Relaxed structures: P4/mmm TiAl(101) on P63/mmc BaAgP(0001)

7 cells of TiAl(101) on 6 of BaAgP(0001), with [12-1] along [1-100]; the film is strained by +4.6% and +3.0% in the plane and −1.4% along its normal. The learned potential PET-MAD placed the film on the substrate, for up to three pairs of terminations. DFT then relaxed up to 6 Å on each side of the interface, with the rest of the substrate held and the rest of the film rigid, and the same atoms of each slab alone.

The interface (30 Ag, 35 Al, 30 Ba, 30 P and 35 Ti atoms), relaxed in r2SCAN+rVV10:
160
Lattice="0 7.7661 0 -13.4512 0 0 0 0 48" pbc="T T F"
Ba -8.97 0.079 7.071
Ba -4.486 0.079 7.071
Ba -0.002 0.079 7.071
Ag -8.97 5.013 8.714
Ag -4.486 5.013 8.714
Ag -0.002 5.013 8.714
P -11.21 6.474 8.765
P -6.726 6.474 8.765
P -2.243 6.474 8.765
Ag -11.209 1.42 8.973
Ag -6.725 1.42 8.973
Ag -2.241 1.42 8.973
P -8.968 2.541 9.114
P -4.484 2.541 9.114
P -0.001 2.541 9.114
Ba -11.211 3.928 11.106
Ba -6.728 3.928 11.106
Ba -2.244 3.928 11.106
Ba -8.97 7.725 11.133
Ba -4.487 7.725 11.133
Ba -0.003 7.725 11.133
P -11.209 1.294 13.339
P -6.726 1.294 13.339
P -2.242 1.294 13.339
Ag -8.967 2.589 13.339
Ag -4.484 2.589 13.339
Ag 0 2.589 13.339
P -8.967 5.177 13.339
P -4.484 5.177 13.339
P 0 5.177 13.339
Ag -11.209 6.472 13.339
Ag -6.726 6.472 13.339
Ag -2.242 6.472 13.339
Ba -8.967 0 15.555
Ba -4.484 0 15.555
Ba 0 0 15.555
Ba -11.209 3.883 15.555
Ba -6.726 3.883 15.555
Ba -2.242 3.883 15.555
Ag -11.209 1.294 17.771
Ag -6.726 1.294 17.771
Ag -2.242 1.294 17.771
P -8.967 2.589 17.771
P -4.484 2.589 17.771
P 0 2.589 17.771
Ag -8.967 5.177 17.771
Ag -4.484 5.177 17.771
Ag 0 5.177 17.771
P -11.209 6.472 17.771
P -6.726 6.472 17.771
P -2.242 6.472 17.771
Ba -8.967 0 19.987
Ba -4.484 0 19.987
Ba 0 0 19.987
Ba -11.209 3.883 19.987
Ba -6.726 3.883 19.987
Ba -2.242 3.883 19.987
P -11.209 1.294 22.203
P -6.726 1.294 22.203
P -2.242 1.294 22.203
Ag -8.967 2.589 22.203
Ag -4.484 2.589 22.203
Ag 0 2.589 22.203
P -8.967 5.177 22.203
P -4.484 5.177 22.203
P 0 5.177 22.203
Ag -11.209 6.472 22.203
Ag -6.726 6.472 22.203
Ag -2.242 6.472 22.203
Ba -6.728 3.847 24.441
Ba -2.236 3.848 24.44
Ba -13.443 0.057 24.487
Ba -8.966 0.055 24.488
Ba -4.483 0.055 24.477
Ba -11.205 3.846 24.452
P -6.726 6.455 26.45
P -11.201 6.46 26.455
P -2.234 6.456 26.453
Ag -8.964 5.25 26.641
Ag -13.44 5.259 26.631
Ag -4.477 5.259 26.612
P -13.438 2.619 26.732
P -8.964 2.625 26.717
P -4.483 2.619 26.673
Ag -2.241 1.172 26.84
Ag -11.193 1.181 26.867
Ag -6.719 1.175 26.851
Ba -11.204 3.997 28.734
Ba -6.695 3.98 28.689
Ba -2.24 3.951 28.663
Al -4.692 0.398 31.765
Al -10.47 1.512 31.778
Al -2.797 2.591 31.84
Al -8.567 3.72 31.8
Al -0.834 4.831 31.804
Al -6.608 5.934 31.812
Al -12.352 7.024 31.771
Ti -7.582 0.963 31.882
Ti -13.355 2.058 31.904
Ti -9.504 6.492 31.895
Ti -1.827 7.595 31.872
Ti -5.662 3.166 31.996
Ti -11.422 4.271 32.043
Ti -3.741 5.391 31.954
Al -9.254 0.461 34.091
Ti -12.14 1.019 34.106
Al -1.568 1.556 34.101
Ti -4.454 2.123 34.137
Al -7.348 2.665 34.118
Al -13.121 3.768 34.128
Ti -2.532 4.341 34.13
Al -5.413 4.908 34.129
Ti -8.298 5.453 34.115
Al -11.165 6.032 34.124
Ti -0.6 6.559 34.094
Al -3.484 7.126 34.103
Ti -6.375 7.676 34.099
Ti -10.213 3.228 34.151
Al -0.348 0.515 36.387
Ti -3.23 1.07 36.387
Al -6.113 1.625 36.387
Ti -8.995 2.18 36.387
Al -11.877 2.734 36.387
Ti -1.308 3.289 36.387
Al -4.191 3.844 36.387
Ti -7.073 4.398 36.387
Al -9.956 4.953 36.387
Ti -12.838 5.508 36.387
Al -2.269 6.063 36.387
Ti -5.152 6.617 36.387
Al -8.034 7.172 36.387
Ti -10.917 7.727 36.387
Ti -7.753 1.098 38.641
Ti -0.066 2.208 38.641
Ti -5.831 3.317 38.641
Ti -11.596 4.426 38.641
Ti -3.909 5.536 38.641
Ti -9.674 6.645 38.641
Ti -1.988 7.755 38.641
Al -4.874 0.551 38.655
Al -10.639 1.661 38.655
Al -2.952 2.77 38.655
Al -8.717 3.879 38.655
Al -1.031 4.989 38.655
Al -6.796 6.098 38.655
Al -12.56 7.208 38.655
Ti -6.522 0.03 40.853
Ti -12.287 1.14 40.853
Ti -4.601 2.249 40.853
Ti -10.366 3.359 40.853
Ti -2.679 4.468 40.853
Ti -8.444 5.578 40.853
Ti -0.757 6.687 40.853
Al -9.425 0.602 40.958
Al -1.739 1.712 40.958
Al -7.503 2.821 40.958
Al -13.268 3.93 40.958
Al -5.582 5.04 40.958
Al -11.347 6.149 40.958
Al -3.66 7.259 40.958

The strained slab of P4/mmm TiAl(101) alone (35 Al and 35 Ti atoms), relaxed in r2SCAN+rVV10:
70
Lattice="0 7.7661 0 -13.4512 0 0 0 0 22.4" pbc="T T F"
Al -4.662 0.365 6.616
Al -10.426 1.475 6.616
Al -2.74 2.584 6.616
Al -8.505 3.694 6.616
Al -0.818 4.803 6.616
Al -6.583 5.913 6.616
Al -12.348 7.022 6.616
Ti -7.567 0.94 6.746
Ti -13.332 2.049 6.746
Ti -5.645 3.159 6.746
Ti -11.41 4.268 6.746
Ti -3.724 5.377 6.747
Ti -9.489 6.487 6.746
Ti -1.802 7.597 6.746
Al -9.23 0.438 8.927
Ti -12.112 0.994 8.935
Al -1.544 1.548 8.927
Ti -4.425 2.103 8.935
Al -7.308 2.657 8.927
Ti -10.19 3.212 8.935
Al -13.073 3.766 8.927
Ti -2.503 4.322 8.935
Al -5.387 4.876 8.927
Ti -8.268 5.431 8.935
Al -11.152 5.985 8.927
Ti -0.582 6.541 8.935
Al -3.465 7.095 8.927
Ti -6.347 7.65 8.935
Al -0.312 0.483 11.203
Ti -3.194 1.038 11.203
Al -6.076 1.593 11.203
Ti -8.959 2.147 11.203
Al -11.841 2.702 11.203
Ti -1.272 3.257 11.203
Al -4.155 3.812 11.203
Ti -7.037 4.366 11.203
Al -9.92 4.921 11.203
Ti -12.802 5.476 11.203
Al -2.233 6.03 11.203
Ti -5.116 6.585 11.203
Al -7.998 7.14 11.203
Ti -10.88 7.695 11.203
Al -4.838 0.519 13.471
Ti -7.716 1.066 13.457
Al -10.603 1.628 13.471
Ti -0.03 2.175 13.457
Al -2.916 2.738 13.471
Ti -5.795 3.285 13.457
Al -8.681 3.847 13.471
Ti -11.56 4.394 13.457
Al -0.995 4.957 13.471
Ti -3.873 5.504 13.457
Al -6.759 6.066 13.471
Ti -9.638 6.613 13.457
Al -12.524 7.176 13.471
Ti -1.952 7.723 13.457
Ti -12.251 1.108 15.668
Ti -4.565 2.217 15.668
Ti -10.329 3.327 15.668
Ti -2.643 4.436 15.668
Ti -8.408 5.545 15.668
Ti -0.721 6.655 15.668
Ti -6.486 7.764 15.668
Al -9.389 0.57 15.773
Al -1.703 1.679 15.773
Al -7.467 2.789 15.773
Al -13.232 3.898 15.773
Al -5.546 5.008 15.773
Al -11.311 6.117 15.773
Al -3.624 7.227 15.773
